Relaxed structures from a DFT study of Zr on C's site in C (Fd-3m)

They can include metastable forms, forms that only their symmetry keeps from distorting, and reference structures, such as a clean host or a free molecule. Many lattices were held, and may come from another functional. Learned potentials proposed many of the starting structures, and made any amorphous part.

A supercell with the defect (215 C and 1 Zr atoms), relaxed in r2SCAN:
216
Lattice="0 0 10.6793 0 -10.6793 0 10.6793 0 0" pbc="T T T"
C 3.999 -10.259 0.421
C 0.443 -10.242 0.439
C 7.569 -10.239 0.439
C 2.207 -8.466 0.427
C 5.795 -8.465 0.433
C 9.378 -8.454 0.414
C 0.455 -6.675 0.443
C 7.59 -6.669 0.421
C 5.796 -4.877 0.427
C 9.355 -4.892 0.442
C 0.448 -3.117 0.444
C 4.005 -3.125 0.443
C 7.572 -3.113 0.439
C 5.784 -1.368 0.414
C 2.222 -1.345 0.442
C 9.345 -1.336 0.441
C 4.011 -6.681 0.451
C 2.23 -4.9 0.45
C 3.073 -9.37 1.293
C 6.678 -9.348 1.323
C 10.243 -9.348 1.326
C 1.338 -7.571 1.335
C 4.915 -7.585 1.32
C 8.518 -7.568 1.279
C 3.124 -5.794 1.345
C 10.252 -5.78 1.33
C 6.7 -5.743 1.293
C 1.34 -4.01 1.336
C 4.901 -4.008 1.334
C 8.468 -3.994 1.329
C 3.11 -2.242 1.33
C 6.678 -2.233 1.326
C 10.235 -2.226 1.332
C 1.324 -0.458 1.329
C 4.898 -0.508 1.279
C 8.457 -0.447 1.333
C 2.201 -10.259 2.219
C 5.765 -10.321 2.162
C 9.352 -10.237 2.221
C 0.449 -8.459 2.223
C 3.95 -8.528 2.169
C 7.652 -8.435 2.162
C 2.231 -6.681 2.231
C 9.378 -6.663 2.213
C 5.857 -6.62 2.169
C 0.455 -4.893 2.225
C 4.011 -4.901 2.231
C 7.589 -4.871 2.219
C 2.223 -3.125 2.225
C 5.789 -3.119 2.223
C 9.353 -3.111 2.222
C 3.993 -1.368 2.213
C 0.441 -1.344 2.222
C 7.567 -1.342 2.221
C 4.685 -9.662 2.904
C 6.992 -7.355 2.904
C 1.328 -9.355 3.114
C 8.472 -9.342 3.105
C 3.101 -7.585 3.136
C 10.246 -7.562 3.112
C 1.338 -5.784 3.121
C 4.915 -5.771 3.136
C 8.518 -5.729 3.118
C 3.114 -4.008 3.121
C 6.685 -3.998 3.114
C 10.25 -3.992 3.116
C 1.322 -2.241 3.116
C 4.892 -2.236 3.112
C 8.46 -2.226 3.112
C 3.059 -0.508 3.118
C 6.672 -0.462 3.105
C 10.236 -0.45 3.112
Zr 5.53 -8.199 3.746
C 3.943 -10.32 3.986
C 0.441 -10.24 4.006
C 7.571 -10.24 4.004
C 2.214 -8.465 4.015
C 9.354 -8.452 4.003
C 0.449 -6.673 4.009
C 7.65 -6.613 3.986
C 2.208 -4.877 4.016
C 5.795 -4.884 4.015
C 9.377 -4.865 4.004
C 0.442 -3.112 4.006
C 4.003 -3.119 4.009
C 7.57 -3.111 4.006
C 2.195 -1.368 4.004
C 5.782 -1.344 4.003
C 9.35 -1.34 4.004
C 3.95 -6.62 4.079
C 3.103 -9.348 4.899
C 10.235 -9.345 4.895
C 1.328 -7.564 4.906
C 8.472 -7.555 4.893
C 6.678 -5.773 4.899
C 10.243 -5.776 4.899
C 3.074 -5.744 4.921
C 1.325 -3.994 4.9
C 4.894 -3.998 4.905
C 8.462 -3.996 4.897
C 3.106 -2.233 4.899
C 6.675 -2.225 4.895
C 10.234 -2.224 4.895
C 1.326 -0.452 4.897
C 4.885 -0.462 4.893
C 8.463 -0.454 4.885
C 6.745 -9.415 4.969
C 4.688 -7.358 5.212
C 2.219 -10.239 5.789
C 5.784 -10.241 5.792
C 9.343 -10.232 5.783
C 0.441 -8.455 5.79
C 7.571 -8.454 5.792
C 2.201 -6.669 5.81
C 9.352 -6.67 5.788
C 0.443 -4.889 5.792
C 3.999 -4.871 5.81
C 7.569 -4.889 5.789
C 2.219 -3.113 5.792
C 5.786 -3.111 5.79
C 9.344 -3.109 5.787
C 0.439 -1.335 5.787
C 4.001 -1.342 5.788
C 7.562 -1.333 5.783
C 3.943 -8.434 5.872
C 5.764 -6.613 5.872
C 1.326 -9.346 6.683
C 4.885 -9.343 6.693
C 8.464 -9.334 6.685
C 3.059 -7.567 6.738
C 6.673 -7.554 6.693
C 10.236 -7.562 6.68
C 1.324 -5.778 6.688
C 8.457 -5.782 6.677
C 4.897 -5.729 6.738
C 3.108 -3.994 6.688
C 6.676 -3.996 6.683
C 10.232 -4 6.677
C 1.33 -2.222 6.677
C 4.892 -2.226 6.68
C 8.454 -2.22 6.674
C 6.664 -0.455 6.685
C 3.112 -0.447 6.677
C 10.23 -0.444 6.674
C 0.439 -10.237 7.564
C 4 -10.238 7.572
C 7.563 -10.233 7.563
C 2.194 -8.454 7.598
C 5.783 -8.452 7.574
C 9.35 -8.454 7.57
C 0.441 -6.672 7.573
C 3.993 -6.663 7.598
C 7.568 -6.67 7.572
C 2.222 -4.892 7.575
C 5.784 -4.864 7.597
C 9.346 -4.891 7.566
C 0.443 -3.113 7.567
C 4.002 -3.111 7.573
C 7.567 -3.109 7.564
C 2.221 -1.336 7.565
C 5.784 -1.341 7.57
C 9.342 -1.333 7.562
C 3.106 -9.348 8.463
C 6.675 -9.345 8.455
C 10.234 -9.344 8.455
C 1.322 -7.566 8.471
C 4.892 -7.562 8.466
C 8.46 -7.562 8.456
C 3.11 -5.78 8.473
C 6.678 -5.776 8.463
C 10.235 -5.781 8.456
C 1.333 -4.003 8.459
C 4.896 -3.992 8.471
C 8.457 -4 8.452
C 3.112 -2.226 8.456
C 6.674 -2.225 8.455
C 10.233 -2.223 8.453
C 4.892 -0.45 8.456
C 1.33 -0.447 8.452
C 8.454 -0.444 8.45
C 2.219 -10.242 9.342
C 5.786 -10.24 9.34
C 9.344 -10.237 9.339
C 0.442 -8.456 9.342
C 4.003 -8.459 9.348
C 7.57 -8.455 9.34
C 5.789 -6.673 9.348
C 9.353 -6.672 9.34
C 0.448 -4.894 9.347
C 7.572 -4.888 9.342
C 2.224 -3.117 9.347
C 5.786 -3.112 9.342
C 9.347 -3.113 9.343
C 0.443 -1.337 9.343
C 4.002 -1.344 9.34
C 7.567 -1.335 9.339
C 2.223 -6.675 9.355
C 4.005 -4.893 9.355
C 4.894 -9.355 10.227
C 1.325 -9.35 10.224
C 8.462 -9.346 10.226
C 3.114 -7.571 10.238
C 6.685 -7.564 10.227
C 10.251 -7.566 10.222
C 1.34 -5.786 10.24
C 4.901 -5.784 10.238
C 8.468 -5.778 10.224
C 3.116 -4.01 10.24
C 6.68 -3.994 10.224
C 10.239 -4.003 10.233
C 1.333 -2.229 10.233
C 4.896 -2.241 10.222
C 8.457 -2.222 10.23
C 3.108 -0.458 10.224
C 6.676 -0.453 10.226
C 10.232 -0.447 10.23
